Relaxed structures from a DFT study of a free-standing (010) film of 6 cation layers cut from polar orthorhombic (Pca21) Hf0.5Zr0.5O2; polar axis c, Hf and Zr in alternate planes, at -1.5% biaxial strain, bare

They can include metastable forms, forms that only their symmetry keeps from distorting, and reference structures, such as a clean host or a free molecule. Many lattices were held, and may come from another functional. Learned potentials proposed many of the starting structures, and made any amorphous part.

A bulk crystal (Hf0.5Zr0.5O2), relaxed in r2SCAN+rVV10 with the lattice of the film's plane held:
{"group": "Pc", "cell": {"a": 4.986, "b": 5.093, "c": 5.169, "beta": 90.21}, "sites": [["Hf", "2a", 0.7576, 0.2685, 0.4675], ["O", "2a", 0.0042, 0.4604, 0.7609], ["O", "2a", 0.3888, 0.079, 0.3758], ["O", "2a", 0.5073, 0.4599, 0.736], ["O", "2a", 0.8867, 0.0728, 0.1312], ["Zr", "2a", 0.2574, 0.2657, 0.0287]]}

A film (6 Hf, 24 O and 6 Zr atoms), relaxed in r2SCAN+rVV10:
36
Lattice="4.9855 0 0 -0.0186 5.1693 0 0 0 29.1" pbc="T T F"
O 4.712 3.487 6.988
O 2.21 0.988 7.212
Hf 0.928 4.746 7.955
Zr 3.517 2.252 8.121
O 4.786 0.842 8.953
O 2.36 3.809 9.028
O 4.811 3.434 9.522
O 2.47 1.297 9.877
Zr 3.707 4.975 10.597
Hf 1.291 2.712 10.7
O 0.578 4.593 11.578
O 2.979 3.35 11.665
O 0.498 1.915 12.339
O 3.075 0.68 12.422
Hf 1.228 0.174 13.348
Zr 3.692 2.435 13.378
O 4.97 3.839 14.344
O 2.44 3.965 14.352
O 2.449 1.38 14.749
O 4.98 1.255 14.756
Zr 3.682 5.02 15.722
Hf 1.219 2.759 15.752
O 3.066 3.265 16.678
O 0.489 4.5 16.761
O 2.989 0.765 17.436
O 0.587 2.009 17.522
Hf 1.301 0.128 18.4
Zr 3.716 2.39 18.503
O 2.461 3.882 19.224
O 4.82 0.849 19.578
O 2.369 1.225 20.072
O 4.777 3.427 20.147
Zr 3.508 4.837 20.979
Hf 0.937 2.162 21.145
O 2.201 3.573 21.889
O 4.722 0.903 22.112

A film (6 Hf, 24 O and 6 Zr atoms), relaxed in r2SCAN+rVV10:
36
Lattice="4.9855 0 0 -0.0186 5.1693 0 0 0 28.8" pbc="T T F"
O 2.886 0.713 7.02
O 0.402 1.791 7.01
Hf 1.234 0.289 8.045
Zr 3.721 2.251 7.95
O 2.444 3.851 8.868
O 4.952 3.89 8.857
O 2.364 1.266 9.449
O 4.868 1.308 9.438
Hf 1.167 2.791 10.304
Zr 3.652 4.943 10.32
O 3.027 3.195 11.271
O 0.544 4.499 11.291
O 3.078 0.608 12.101
O 0.586 1.92 12.074
Hf 1.211 0.17 13.046
Zr 3.705 2.411 13.04
O 4.956 3.816 14.032
O 2.435 3.93 14.009
O 2.451 1.347 14.421
O 4.97 1.224 14.451
Hf 1.213 2.729 15.426
Zr 3.668 4.985 15.401
O 3.053 3.233 16.354
O 0.48 4.466 16.44
O 2.979 0.734 17.114
O 0.579 1.976 17.197
Hf 1.292 0.095 18.078
Zr 3.709 2.356 18.18
O 2.453 3.848 18.9
O 4.81 0.814 19.256
O 2.359 1.189 19.752
O 4.767 3.389 19.828
Zr 3.496 4.799 20.658
Hf 0.926 2.124 20.826
O 2.19 3.537 21.569
O 4.711 0.864 21.79

A film (6 Hf, 24 O and 6 Zr atoms), relaxed in r2SCAN+rVV10:
36
Lattice="4.9855 0 0 -0.0186 5.1693 0 0 0 28.4" pbc="T T F"
O 4.384 0.695 7.024
O 1.88 1.826 7.012
Zr 3.576 2.252 7.938
Hf 1.082 0.304 8.031
O 2.361 3.981 8.85
O 4.868 3.776 8.853
O 2.43 1.29 9.421
O 4.934 1.304 9.422
Hf 1.161 2.799 10.287
Zr 3.639 4.958 10.3
O 3.023 3.21 11.238
O 0.54 4.51 11.263
O 3.056 0.617 12.082
O 0.571 1.934 12.055
Hf 1.189 0.182 13.025
Zr 3.673 2.416 13.015
O 4.925 3.833 13.986
O 2.415 3.932 13.984
O 4.934 1.248 14.414
O 2.424 1.347 14.416
Hf 1.18 2.767 15.375
Zr 3.664 5.001 15.386
O 3.047 3.202 16.318
O 0.562 4.519 16.345
O 0.549 1.926 17.138
O 3.032 0.626 17.162
Hf 1.171 0.215 18.113
Zr 3.649 2.373 18.1
O 2.422 3.875 18.979
O 4.925 3.889 18.978
O 4.878 1.192 19.547
O 2.37 1.397 19.55
Hf 1.073 2.889 20.369
Zr 3.568 4.837 20.462
O 4.376 3.28 21.376
O 1.872 4.412 21.388
